Relaxed structures: amorphous Si94B6 oxynitride with 64% N

A learned potential made each cell by melting and quenching, and DFT then relaxed it at 0 K.

A cell of the glass, with its volume free (B2N38O22Si38), relaxed in r2SCAN+rVV10:
100
Lattice="10.5218 0 0 0 10.5218 0 0 0 10.5218" pbc="T T T"
Si 4.962 2.615 0.219
N 5.998 6.529 0.354
N 8.229 0.707 0.45
N 5.396 0.955 0.522
N 5.876 4.031 0.543
Si 9.304 1.89 0.724
Si 6.392 8.154 0.814
O 3.483 2.718 0.918
O 3.244 9.451 1.051
Si 0.69 5.854 1.308
Si 9.416 8.203 1.334
O 8.846 3.377 1.532
Si 4.525 10.338 1.525
Si 5.575 5.368 1.625
O 7.808 8.114 1.612
N 9.698 6.541 1.833
O 1.895 6.852 1.925
O 5.41 8.946 1.867
Si 2.894 3.705 2.018
N 1.267 4.378 1.998
O 10.302 9.271 2.132
N 10.115 1.484 2.259
N 3.978 5.098 2.265
O 6.731 5.911 2.675
Si 8.346 6.469 2.931
Si 9.206 2.761 3.043
Si 10.421 0.056 3.106
N 4.07 0.463 3.08
Si 2.904 6.227 3.084
N 2.457 2.763 3.405
N 6.744 10.156 3.649
Si 1.237 3.979 3.715
O 3.81 7.347 3.823
Si 2.678 1.165 3.922
O 8.569 7.789 3.878
N 7.851 2.303 4.018
Si 5.207 10.131 3.981
N 1.398 10.479 3.992
O 8.473 5.367 4.144
N 10.249 3.414 4.238
Si 7.762 0.638 4.363
N 2.096 5.389 4.384
N 9.275 10.414 4.4
Si 9.215 8.796 4.938
O 6.263 4.264 5.028
Si 7.138 5.634 5.082
N 6.277 7.138 5.135
B 1.303 9.532 5.107
Si 4.68 7.636 5.153
N 0.331 8.421 5.219
N 4.583 9.356 5.329
Si 7.155 2.947 5.503
N 2.981 1.313 5.61
O 6.94 1.177 5.929
Si 10.081 3.148 5.961
O 1.198 3.84 6.049
Si 2.354 5.136 6.096
O 8.249 8.79 6.275
Si 3.515 10.327 6.295
O 4.026 6.799 6.448
N 2.111 9.348 6.379
N 8.462 3.477 6.464
N 7.819 6.046 6.644
Si 7.181 7.616 6.579
Si 2.077 2.457 6.657
Si 1.092 7.947 6.69
N 0.21 1.836 6.782
N 3.367 3.926 6.786
O 5.923 2.898 7.015
N 1.668 6.343 7.11
Si 6.037 1.246 7.368
N 4.531 0.458 7.524
Si 8.461 4.82 7.555
Si 4.687 3.809 7.811
N 6.082 7.929 7.802
N 10.122 4.785 7.927
Si 4.707 6.881 7.973
N 10.508 7.825 8.013
N 2.075 1.988 8.307
Si 0.49 6.173 8.404
Si 0.383 1.578 8.485
N 5.257 5.296 8.469
O 6.944 0.924 8.624
Si 3.541 1.287 8.717
O 0.118 0.011 8.915
B 5.601 8.6 8.97
N 4.568 2.628 9.079
N 4.176 8.1 9.13
N 8.003 4.743 9.248
Si 0.12 8.959 9.261
O 3.006 0.028 9.508
Si 9.789 4.28 9.582
N 10.106 2.57 9.78
Si 6.424 5.169 9.835
O 1.535 8.463 9.931
Si 3.023 9.031 10.029
N 6.409 9.202 9.986
N 0.431 5.575 10.102
Si 6.868 0.349 10.191
O 9.505 8.504 10.292

A cell of the glass, with its volume free (B3N39O22Si38), relaxed in r2SCAN+rVV10:
102
Lattice="10.5669 0 0 0 10.5669 0 0 0 10.5669" pbc="T T T"
N 9.96 1.738 0.425
Si 8.84 8.611 0.383
O 6.764 3.644 0.484
O 4.876 8.568 0.502
N 7.315 9.371 0.599
O 1.155 0.21 1.006
O 2.31 5.548 1.124
N 8.38 5.67 1.247
N 1.927 8.138 1.177
Si 3.735 1.703 1.428
N 3.611 0 1.487
Si 5.948 8.503 1.719
O 6.183 6.908 1.778
Si 2.1 9.773 1.798
N 9.428 8.224 1.944
O 2.627 2.731 2.01
Si 6.576 3.065 2.015
Si 9.596 1.832 2.188
Si 1.827 6.674 2.205
N 5.19 2.045 2.301
O 8.064 2.441 2.306
Si 7.12 5.795 2.435
Si 9.381 6.571 2.365
N 0.304 5.914 2.736
N 0.183 2.807 3.088
N 6.383 4.43 3.069
O 7.225 9.162 3.103
Si 8.915 9.308 3.146
N 9.47 0.374 3.154
N 4.876 8.643 3.245
O 1.57 9.924 3.335
Si 1.936 2.717 3.454
N 8.209 6.402 3.643
Si 0.235 4.45 3.715
N 2.667 6.841 3.753
Si 4.752 1.601 3.967
N 2.976 1.501 4.245
N 1.848 4.23 4.243
Si 3.629 8.152 4.318
Si 6.039 9.326 4.251
N 5.675 0.315 4.62
Si 5.831 4.289 4.729
Si 2.063 0.095 4.751
O 4.357 4.912 4.83
N 9.35 9.064 4.773
Si 9.656 0.24 4.914
O 9.676 4.617 4.893
Si 2.845 5.461 4.886
N 5.707 2.646 4.96
Si 8.399 5.608 5.146
O 2.996 9.413 5.217
Si 6.616 1.346 5.619
O 4.321 7.433 5.637
O 6.415 8.542 5.629
N 0.615 0.586 5.724
N 8.321 0.886 5.768
N 6.953 4.959 5.84
O 0.454 7.357 5.969
Si 9.517 8.027 6.096
B 5.508 7.693 6.226
N 8.535 6.677 6.511
N 2.359 5.592 6.575
O 1.27 2.869 7.003
Si 1.161 6.661 7.242
N 6.456 1.238 7.277
Si 7.091 5.984 7.296
Si 0.523 1.443 7.36
O 5.856 7.028 7.361
O 9.63 8.963 7.41
Si 8.084 0.773 7.513
Si 1.748 4.292 7.576
N 0.275 5.251 7.831
N 3.51 0.994 7.851
N 9.453 1.719 8.096
Si 5.085 1.318 8.289
O 7.784 10.069 8.535
B 2.613 0.244 8.622
N 1.081 7.72 8.633
N 1.184 0.662 8.74
N 5.212 3.025 8.687
B 10.092 4.649 8.715
Si 10.075 8.368 8.857
N 7.064 5.347 8.974
N 2.419 4.234 9.129
Si 3.768 3.281 9.53
N 2.94 9.621 9.505
N 9.29 4.131 9.639
O 3.268 6.897 9.63
N 5.42 0.297 9.709
Si 9.036 2.344 9.707
Si 5.965 4.196 9.714
N 9.039 7.267 9.773
O 7.62 1.566 9.948
Si 2.241 8.126 9.894
Si 7.05 10.548 9.925
Si 8.376 5.692 10.104
N 9.972 9.554 10.062
Si 0.302 0.434 10.245
Si 3.101 5.448 10.283
O 3.465 2 10.438
N 4.506 4.606 10.477
Si 4.255 9.958 10.53

A cell of the glass, with its volume free (B2N38O20Si37), relaxed in r2SCAN+rVV10:
97
Lattice="10.4123 0 0 0 10.4123 0 0 0 10.4123" pbc="T T T"
N 6.845 2.185 0.021
N 9.408 3.25 0.046
O 5.733 6.402 0.23
O 0.9 8.828 0.423
N 0.92 1.152 0.627
Si 9.839 4.903 0.57
O 1.05 4.835 0.696
Si 4.36 5.74 0.856
O 3.358 6.991 1.197
Si 4.411 0.478 1.265
Si 9.984 2.1 1.296
Si 1.447 10.06 1.398
N 8.8 0.825 1.567
Si 7.166 1.425 1.575
O 4.219 2.035 1.587
N 3.147 9.779 1.749
N 6.048 0.151 1.778
N 8.779 5.258 1.867
O 4.555 4.648 2.031
N 8.106 8.515 2.009
Si 3.587 8.151 2.297
Si 6.517 9.121 2.405
Si 9.148 9.821 2.533
Si 8.54 6.862 2.6
O 10.197 7.116 2.637
N 9.955 3.144 2.71
Si 3.822 3.254 2.65
N 5.241 8.032 2.675
O 6.923 2.399 2.803
N 2.219 3.327 2.826
N 0.547 9.616 2.916
B 9.18 4.371 3.004
N 2.57 7.655 3.637
Si 0.858 7.699 3.65
Si 0.946 3.035 3.763
N 7.404 6.683 3.86
O 6.599 9.307 4.14
N 4.565 2.896 4.183
Si 6.05 7.634 4.18
N 8.982 10.173 4.194
Si 6.289 2.761 4.274
O 6.678 4.31 4.343
N 8.99 4.915 4.358
Si 0.241 0.062 4.582
B 7.565 5.369 4.679
N 0.939 1.564 4.761
O 3.072 5.176 4.911
Si 3.255 6.777 5.011
N 4.964 6.937 5.225
N 0.396 7.005 5.185
N 0.762 3.935 5.278
Si 7.69 10.294 5.318
N 6.873 1.561 5.423
Si 3.806 3.788 5.453
Si 10.2 5.297 5.472
N 0.66 9.65 6.065
Si 1.203 2.57 6.219
N 7.223 5.69 6.203
O 7.153 9.091 6.388
O 4.941 4.375 6.457
Si 5.559 5.865 6.469
N 2.67 7.506 6.455
Si 1.008 8.007 6.465
N 8.786 0.582 6.63
N 2.871 2.869 6.566
Si 7.543 1.665 7.027
N 9.663 5.309 7.146
Si 10.298 0.314 7.232
Si 8.021 4.917 7.439
N 0.454 1.885 7.627
N 4.717 9.296 7.616
Si 3.787 7.837 7.709
Si 6.412 9.387 7.802
N 7.848 3.175 7.891
N 4.996 6.603 7.939
N 0.328 7.735 8.048
N 6.702 0.651 8.179
Si 3.294 2.439 8.164
N 2.702 0.827 8.417
Si 0.069 6.095 8.398
O 4.86 2.595 8.577
O 1.54 5.473 8.619
O 7.314 5.492 8.832
Si 3.717 9.999 8.812
O 0.353 10.175 8.777
O 6.869 8.234 8.929
N 2.79 8.554 8.989
Si 6.238 6.721 9.128
Si 1.301 1.501 9.203
Si 1.106 8.723 9.214
Si 5.728 1.431 9.32
N 2.176 2.988 9.361
Si 8.019 2.995 9.567
O 9.626 5.983 9.782
Si 2.077 4.56 9.86
N 4.719 0.258 10.024
O 3.601 5.013 10.059

A cell of the glass, with its volume free (B3N39O22Si38), relaxed in r2SCAN+rVV10:
102
Lattice="10.4212 0 0 0 10.4212 0 0 0 10.4212" pbc="T T T"
B 7.319 5.873 0.064
N 4.412 4.243 0.268
Si 1.595 6.904 0.334
O 3.103 7.478 0.295
N 0.611 8.324 0.281
N 3.117 1.682 0.506
O 10.345 3.648 0.68
O 8.459 5.399 0.65
O 6.702 6.93 0.668
N 8.406 8.833 0.726
Si 8.776 3.823 1.019
N 6.596 1.105 1.105
Si 5.489 10.234 1.233
O 0.014 0.347 1.295
N 1.651 5.484 1.28
Si 9.964 9.166 1.334
Si 7.287 7.957 1.798
B 5.897 1.917 2.024
Si 4.691 4.214 1.981
Si 3.116 1.678 2.222
N 5.952 8.967 2.195
N 4.819 5.792 2.299
O 4.717 1.024 2.363
N 6.003 3.224 2.455
N 3.222 3.367 2.602
N 8.501 3.51 2.69
Si 2.092 4.69 2.764
O 3.291 8.178 2.765
Si 0.399 0.342 2.909
N 2.156 0.393 3.031
N 10.081 9.181 3.102
O 0.767 3.938 3.261
Si 4.041 6.776 3.28
N 7.812 7.434 3.432
B 7.117 3.518 3.475
O 10.166 1.545 3.74
Si 9.847 3.142 3.67
Si 2.895 9.389 3.779
N 2.644 5.897 3.937
Si 5.834 9.115 3.912
N 10.365 6.653 4.106
O 5.35 7.421 4.25
Si 9.267 8.084 4.216
N 6.736 4.773 4.429
N 4.373 9.838 4.46
N 7.075 9.933 4.583
N 7.136 2.439 4.721
Si 6.895 6.44 4.701
Si 1.507 6.86 4.723
N 1.984 8.471 4.994
N 9.687 3.757 5.259
Si 9.881 5.445 5.262
Si 7.018 0.907 5.422
O 8.505 6.17 5.661
Si 6.693 3.718 5.772
N 9.016 8.579 5.986
Si 4.446 10.11 6.124
O 0.827 5.971 6.274
O 0.506 10.377 6.251
O 8.546 1.011 6.439
O 4.023 6.136 6.392
N 6.562 6.919 6.424
O 2.902 0.019 6.54
N 5.134 3.498 6.483
Si 1.715 9.309 6.459
N 5.619 0.831 6.563
Si 9.265 2.789 6.673
O 2.454 3.79 6.671
Si 3.878 4.575 6.822
Si 9.476 10.019 6.843
Si 8.145 7.379 7.01
O 4.609 8.737 6.961
N 7.833 3.641 7.179
Si 5.065 7.215 7.169
Si 5.084 2.108 7.558
N 0.151 2.47 7.591
N 1.283 8.142 7.695
Si 1.682 2.925 7.857
Si 0.511 6.631 7.854
O 9.319 6.558 7.906
O 4.05 4.659 8.434
O 7.592 8.254 8.366
N 3.547 1.891 8.451
N 9.766 9.739 8.611
Si 7.233 3.721 8.807
N 6.073 2.43 8.889
N 4.711 7.135 8.884
Si 0.876 9.097 9.129
N 2.495 9.666 9.229
O 7.446 0.211 9.28
N 1.896 3.53 9.413
N 6.647 5.242 9.37
N 0.996 6.002 9.356
Si 8.286 9.265 9.421
Si 4.93 5.483 9.544
Si 3.831 8.445 9.647
Si 3.41 0.566 9.686
Si 3.444 3.087 9.886
Si 7.103 1.604 9.992
N 8.093 2.971 10.123
N 4.69 9.87 10.219
Si 0.999 4.576 10.351

A cell of the glass, with its volume free (B2N38O22Si38), relaxed in r2SCAN+rVV10:
100
Lattice="10.4534 0 0 0 10.4534 0 0 0 10.4534" pbc="T T T"
N 7.233 1.649 0.003
O 3.502 2.254 0.122
O 5.581 8.067 0.171
N 10.346 8.474 0.173
N 2.994 9.469 0.286
Si 1.583 8.475 0.441
Si 6.542 0.145 0.556
N 10.429 5.508 0.604
N 10.242 0.654 0.785
Si 5.359 6.58 0.769
N 3.701 6.446 0.893
N 7.901 9.572 0.867
Si 8.176 2.721 0.996
Si 1.313 4.48 0.964
N 7.945 4.457 1.196
Si 10.247 7.082 1.244
N 1.223 2.807 1.271
Si 2.742 2.059 1.603
N 5.399 0.125 1.797
N 1.408 7.501 1.817
Si 3.793 9.925 1.786
N 8.752 7.119 2.047
O 6.17 6.427 2.119
Si 7.648 5.775 2.248
O 1.976 4.983 2.349
Si 2.679 6.436 2.267
Si 8.22 8.745 2.315
N 2.487 0.464 2.366
Si 9.838 0.76 2.507
N 8.639 2.04 2.571
O 3.77 2.577 2.709
O 9.459 9.635 2.889
N 4.24 9.022 3.208
O 6.975 8.803 3.317
O 6.32 2.628 3.439
B 1.667 0.132 3.491
Si 5.726 9.863 3.459
O 4.593 4.673 3.683
Si 4.817 3.085 3.798
O 7.629 5.397 3.787
N 0.514 0.906 3.871
N 3.149 6.718 3.858
Si 7.785 2.276 4.104
O 1.846 9.288 4.224
Si 3.31 8.31 4.382
Si 3.572 5.333 4.774
N 5.824 0.261 4.868
O 9.918 4.771 4.861
N 8.448 0.951 5.005
Si 8.33 5.064 5.162
Si 10.095 0.635 5.371
O 4.412 2.806 5.368
N 2.177 4.385 5.399
O 0.749 6.948 5.408
N 7.667 3.502 5.497
Si 0.745 5.308 5.715
Si 1.236 8.476 5.724
Si 7.111 0.271 5.897
O 5.496 7.842 6.041
N 2.951 8.207 6.072
N 10.364 9.487 6.07
N 4.362 5.593 6.209
Si 3.062 3.097 6.292
N 8.143 6.335 6.319
O 2.428 1.636 6.504
Si 7.003 7.674 6.636
N 7.707 9.247 6.619
O 0.007 1.454 6.748
Si 6.798 3.17 6.906
Si 4.16 7.18 6.888
N 6.971 1.523 7.31
O 0.162 5.337 7.274
Si 9.255 9.258 7.427
B 4.41 4.888 7.568
Si 1.368 1.118 7.655
Si 9.295 6.227 7.663
N 3.572 3.614 7.84
N 6.079 4.416 7.77
O 9.677 7.777 7.972
N 1.752 10.021 8.166
N 6.652 7.343 8.296
O 4.305 8.715 8.31
N 4.031 6.168 8.369
Si 7.395 0.852 8.846
Si 6.747 5.646 8.764
N 8.948 10.346 8.786
N 1.36 2.168 9.019
N 8.469 5.465 8.966
Si 2.899 9.242 8.989
Si 5.795 8.577 9.111
Si 2.784 3.148 9.305
N 6.183 10.187 9.35
O 2.135 7.597 9.465
Si 3.053 6.15 9.728
N 2.292 4.657 10.004
N 9.424 3.046 10.244
O 5.971 5.514 10.175
Si 0.338 2.07 10.416
Si 9.099 4.709 10.355
Si 9.358 9.85 10.415

A cell of the glass, with its volume free (B3N39O22Si38), relaxed in r2SCAN+rVV10:
102
Lattice="10.5097 0 0 0 10.5097 0 0 0 10.5097" pbc="T T T"
N 9.534 6.016 0.144
O 7.306 2.222 0.169
N 2.805 4.081 0.192
N 4.926 8.894 0.366
Si 5.97 3.449 0.81
N 7.033 4.813 0.917
Si 4.65 7.208 0.95
Si 10.114 1.583 1.026
N 1.067 2.478 1.146
O 8.885 8.306 1.118
Si 1.229 9.806 1.361
B 9.876 6.001 1.515
B 3.264 4.232 1.583
O 1.217 8.239 1.635
N 7.286 10.309 1.62
Si 7.386 1.5 1.715
N 10.198 10.493 1.67
N 4.648 4.244 1.816
Si 5.954 9.176 1.817
O 3.354 6.882 1.874
O 8.885 2.025 2.014
N 6.145 7.367 1.956
Si 8.794 9.596 2.085
N 6.143 2.439 2.258
Si 7.044 5.865 2.252
N 0.527 5.997 2.315
O 8.752 5.798 2.47
Si 1.858 7.04 2.521
O 2.229 10.342 2.528
O 2.417 4.234 2.665
Si 1.192 3.161 2.794
O 5.146 9.732 3.121
Si 5.427 3.642 3.249
O 10.24 3.756 3.204
N 6.549 4.998 3.638
O 8.466 9.184 3.622
Si 10.098 5.356 3.677
Si 1.96 0.373 4.04
N 1.808 2.083 3.951
N 2.108 7.22 4.26
N 9.669 6.986 4.433
N 4.673 3.038 4.676
Si 4.744 9.941 4.7
N 3.464 0.521 4.893
Si 8.522 8.146 4.887
O 0.821 10.08 4.909
Si 3.177 2.232 5.019
Si 6.28 5.828 5.086
N 7.299 1.978 5.223
N 0.547 5.126 5.161
Si 0.678 6.865 5.191
Si 3.461 7.078 5.343
N 4.583 5.784 5.355
N 6.961 7.424 5.448
N 4.356 8.458 5.455
O 6.067 10.063 5.729
Si 5.978 2.717 5.805
N 9.16 8.924 6.302
Si 10.471 10.15 6.34
O 9.723 1.053 6.351
Si 8.416 1.991 6.44
O 2.477 2.683 6.437
N 6.427 4.431 6.383
Si 5.823 8.561 6.384
N 9.13 3.561 6.64
Si 10.306 4.776 6.644
N 0.663 7.374 6.81
Si 4.801 5.17 6.945
O 3.054 6.718 6.923
O 5.152 2.15 7.151
N 9.004 5.986 7.181
Si 7.975 4.619 7.356
Si 9.554 7.604 7.363
Si 2.28 3.499 7.821
N 1.131 4.821 7.802
O 5.772 6.167 7.761
Si 1.718 6.488 7.812
N 0.998 10.11 7.752
N 3.722 4.439 8.023
N 7.577 1.809 8.054
N 5.587 8.616 8.175
Si 5.89 1.967 8.599
O 3.488 10.384 8.66
Si 1.997 0.542 8.869
N 8.08 4.169 9.024
Si 5.858 7.126 9.036
N 9.764 8.317 8.95
Si 0.88 8.894 9.018
N 1.976 2.299 9.112
O 1.797 7.489 9.115
Si 4.855 9.751 9.292
Si 8.326 2.502 9.383
O 5.693 0.604 9.465
N 7.44 6.94 9.633
N 5.316 3.26 9.736
Si 4.16 4.552 9.674
O 9.679 1.828 9.962
N 4.71 6.231 10.058
Si 8 5.368 10.177
Si 8.927 7.578 10.195
N 1.451 10.046 10.203
B 1.904 2.943 10.493
